Relaxed structures from a DFT study of Hf(MeCp)(NH2) adsorbed on Hf/N-terminated HfN(100)

They can include metastable forms and reference structures, such as a clean host or a free molecule. Learned potentials proposed many of the starting structures, and made any amorphous part.

A slab (C6H9Hf41N41), relaxed in rev-vdW-DF2 with the first 40 atoms held:
97
Lattice="10.1277 0 0 0 10.1277 0 0 0 27.5" pbc="T T F"
N 0.01 0 6
Hf 5.074 0 6
N 3.048 1.013 6
Hf 8.112 1.013 6
Hf 1.023 2.026 6
N 6.087 2.026 6
Hf 4.061 3.038 6
N 9.125 3.038 6
N 2.035 4.051 6
Hf 7.099 4.051 6
Hf 0.01 5.064 6
N 5.074 5.064 6
Hf 3.048 6.077 6
N 8.112 6.077 6
N 1.023 7.089 6
Hf 6.087 7.089 6
N 4.061 8.102 6
Hf 9.125 8.102 6
Hf 2.035 9.115 6
N 7.099 9.115 6
Hf 0.01 0 8.265
N 5.074 0 8.265
Hf 3.048 1.013 8.265
N 8.112 1.013 8.265
N 1.023 2.026 8.265
Hf 6.087 2.026 8.265
N 4.061 3.038 8.265
Hf 9.125 3.038 8.265
Hf 2.035 4.051 8.265
N 7.099 4.051 8.265
N 0.01 5.064 8.265
Hf 5.074 5.064 8.265
N 3.048 6.077 8.265
Hf 8.112 6.077 8.265
Hf 1.023 7.089 8.265
N 6.087 7.089 8.265
Hf 4.061 8.102 8.265
N 9.125 8.102 8.265
N 2.035 9.115 8.265
Hf 7.099 9.115 8.265
Hf 5.068 0.022 10.527
Hf 8.099 1.016 10.518
Hf 1.043 2.03 10.528
Hf 7.071 4.043 10.526
Hf 0.019 5.053 10.52
N 5.073 5.066 10.543
Hf 3.055 6.047 10.524
Hf 6.079 7.07 10.518
Hf 9.124 8.098 10.518
Hf 2.039 9.125 10.529
N 0.005 0.002 10.554
N 3.053 1.02 10.553
N 6.082 2.028 10.567
Hf 4.063 3.041 10.627
N 9.121 3.036 10.562
N 2.037 4.044 10.567
N 8.111 6.067 10.554
N 1.029 7.089 10.562
N 4.061 8.097 10.552
N 7.093 9.109 10.557
Hf 9.119 3.033 12.708
Hf 8.123 6.076 12.7
Hf 1.013 7.096 12.71
Hf 4.064 8.095 12.689
Hf 7.105 9.095 12.704
Hf 10.118 10.12 12.7
Hf 3.022 0.962 12.779
N 0.99 2.007 12.81
Hf 6.14 1.98 12.81
N 4.067 3.05 12.812
Hf 1.97 4.073 12.811
N 7.12 4.053 12.814
Hf 5.093 5.096 12.832
N 3.034 6.095 12.81
N 6.096 7.104 12.817
N 9.122 8.096 12.845
N 2.023 9.088 12.834
N 5.082 10.088 12.811
N 8.121 0.999 12.861
N 10.122 5.066 12.861
Hf 4.04 3.009 14.926
H 2.547 0.068 14.964
N 5.011 4.948 15.122
C 2.954 0.901 15.558
H 5.933 4.943 15.573
H 4.451 5.684 15.568
H 1.132 2.179 15.915
H 5.043 0.197 16.015
C 4.231 0.892 16.213
C 2.166 1.946 16.157
C 4.209 1.909 17.202
C 2.942 2.556 17.179
H 1.913 4.426 17.486
H 5.04 2.176 17.854
C 2.501 3.688 18.055
H 3.358 4.207 18.506
H 1.863 3.325 18.877

A slab (C6H9Hf41N41), relaxed in rev-vdW-DF2 with the first 40 atoms held:
97
Lattice="10.1277 0 0 0 10.1277 0 0 0 27.5" pbc="T T F"
N 0.01 0 6
Hf 5.074 0 6
N 3.048 1.013 6
Hf 8.112 1.013 6
Hf 1.023 2.026 6
N 6.087 2.026 6
Hf 4.061 3.038 6
N 9.125 3.038 6
N 2.035 4.051 6
Hf 7.099 4.051 6
Hf 0.01 5.064 6
N 5.074 5.064 6
Hf 3.048 6.077 6
N 8.112 6.077 6
N 1.023 7.089 6
Hf 6.087 7.089 6
N 4.061 8.102 6
Hf 9.125 8.102 6
Hf 2.035 9.115 6
N 7.099 9.115 6
Hf 0.01 0 8.265
N 5.074 0 8.265
Hf 3.048 1.013 8.265
N 8.112 1.013 8.265
N 1.023 2.026 8.265
Hf 6.087 2.026 8.265
N 4.061 3.038 8.265
Hf 9.125 3.038 8.265
Hf 2.035 4.051 8.265
N 7.099 4.051 8.265
N 0.01 5.064 8.265
Hf 5.074 5.064 8.265
N 3.048 6.077 8.265
Hf 8.112 6.077 8.265
Hf 1.023 7.089 8.265
N 6.087 7.089 8.265
Hf 4.061 8.102 8.265
N 9.125 8.102 8.265
N 2.035 9.115 8.265
Hf 7.099 9.115 8.265
Hf 5.069 0.02 10.529
Hf 8.103 1.015 10.529
Hf 1.053 2.032 10.524
N 9.13 3.037 10.549
Hf 7.078 4.046 10.525
N 2.033 4.05 10.543
Hf 0.031 5.057 10.518
Hf 3.057 6.048 10.526
Hf 6.083 7.076 10.518
Hf 9.129 8.102 10.519
Hf 2.046 9.124 10.52
N 0.011 0.006 10.561
N 3.055 1.015 10.567
N 6.079 2.031 10.558
Hf 4.057 3.04 10.628
N 5.071 5.059 10.569
N 8.118 6.071 10.553
N 1.033 7.089 10.554
N 4.064 8.098 10.564
N 7.097 9.11 10.554
Hf 9.134 3.04 12.684
Hf 8.133 6.083 12.698
Hf 1.023 7.099 12.7
Hf 4.066 8.095 12.71
Hf 7.108 9.098 12.701
Hf 0.003 10.117 12.71
Hf 3.027 0.949 12.81
N 8.136 1.002 12.837
N 1.004 2.011 12.809
Hf 6.138 2.004 12.78
N 4.049 3.043 12.815
Hf 2.006 4.069 12.834
N 7.141 4.06 12.799
Hf 5.119 5.112 12.813
N 10.122 5.072 12.817
N 3.047 6.098 12.814
N 9.131 8.099 12.847
N 5.093 10.094 12.81
N 6.101 7.097 12.86
N 2.034 9.099 12.861
Hf 4.085 3.005 14.934
H 7.069 1.589 15.037
N 2.154 3.991 15.119
H 7.628 4.373 15.314
C 6.207 1.93 15.629
H 1.414 3.446 15.577
H 2.182 4.915 15.566
H 4.953 0.069 15.806
C 5.16 1.085 16.129
C 6.162 3.179 16.346
C 7.21 4.248 16.325
H 6.802 5.218 16.645
H 8.041 3.988 17.007
C 4.474 1.807 17.135
C 5.087 3.082 17.268
H 3.603 1.454 17.683
H 4.783 3.87 17.956

A slab (C6H9Hf41N41), relaxed in rev-vdW-DF2 with the first 40 atoms held:
97
Lattice="10.1277 0 0 0 10.1277 0 0 0 27.5" pbc="T T F"
N 0.01 0 6
Hf 5.074 0 6
N 3.048 1.013 6
Hf 8.112 1.013 6
Hf 1.023 2.026 6
N 6.087 2.026 6
Hf 4.061 3.038 6
N 9.125 3.038 6
N 2.035 4.051 6
Hf 7.099 4.051 6
Hf 0.01 5.064 6
N 5.074 5.064 6
Hf 3.048 6.077 6
N 8.112 6.077 6
N 1.023 7.089 6
Hf 6.087 7.089 6
N 4.061 8.102 6
Hf 9.125 8.102 6
Hf 2.035 9.115 6
N 7.099 9.115 6
Hf 0.01 0 8.265
N 5.074 0 8.265
Hf 3.048 1.013 8.265
N 8.112 1.013 8.265
N 1.023 2.026 8.265
Hf 6.087 2.026 8.265
N 4.061 3.038 8.265
Hf 9.125 3.038 8.265
Hf 2.035 4.051 8.265
N 7.099 4.051 8.265
N 0.01 5.064 8.265
Hf 5.074 5.064 8.265
N 3.048 6.077 8.265
Hf 8.112 6.077 8.265
Hf 1.023 7.089 8.265
N 6.087 7.089 8.265
Hf 4.061 8.102 8.265
N 9.125 8.102 8.265
N 2.035 9.115 8.265
Hf 7.099 9.115 8.265
N 0.005 0.001 10.549
Hf 8.082 1.006 10.524
Hf 1.032 2.023 10.529
Hf 4.066 3.019 10.529
Hf 7.089 4.042 10.52
Hf 0.006 5.064 10.519
Hf 3.052 6.09 10.518
Hf 6.078 7.118 10.526
Hf 9.104 8.109 10.518
Hf 2.057 9.12 10.525
N 7.102 9.116 10.543
N 3.055 1.008 10.559
N 6.08 2.024 10.568
N 9.124 3.032 10.561
N 2.038 4.056 10.554
N 5.071 5.068 10.564
N 8.102 6.077 10.554
N 1.017 7.095 10.553
N 4.064 8.107 10.57
Hf 5.078 10.126 10.628
Hf 9.132 3.049 12.71
Hf 2.027 4.069 12.701
Hf 5.069 5.071 12.71
Hf 8.112 6.067 12.699
Hf 1.002 7.083 12.698
Hf 0.001 10.126 12.684
Hf 2.997 1.034 12.78
N 8.131 1.027 12.809
N 0.999 2.037 12.838
Hf 6.108 2.089 12.81
N 4.042 3.072 12.81
N 0.004 5.067 12.847
N 6.088 7.068 12.814
Hf 4.015 8.054 12.814
N 9.14 8.094 12.817
N 1.993 9.107 12.8
Hf 7.129 9.098 12.834
N 5.086 10.124 12.816
N 7.101 4.067 12.861
N 3.035 6.069 12.861
Hf 5.05 0.034 14.934
H 2.068 1.452 15.042
N 6.979 9.173 15.119
H 1.504 8.798 15.326
C 2.931 1.111 15.633
H 6.949 8.248 15.565
H 7.72 9.715 15.58
H 4.186 2.972 15.806
C 3.98 1.956 16.13
C 1.928 8.922 16.335
C 2.976 9.991 16.352
H 2.337 7.952 16.653
H 1.101 9.182 17.021
C 4.668 1.236 17.135
C 4.054 10.089 17.271
H 5.541 1.588 17.68
H 4.36 9.301 17.959
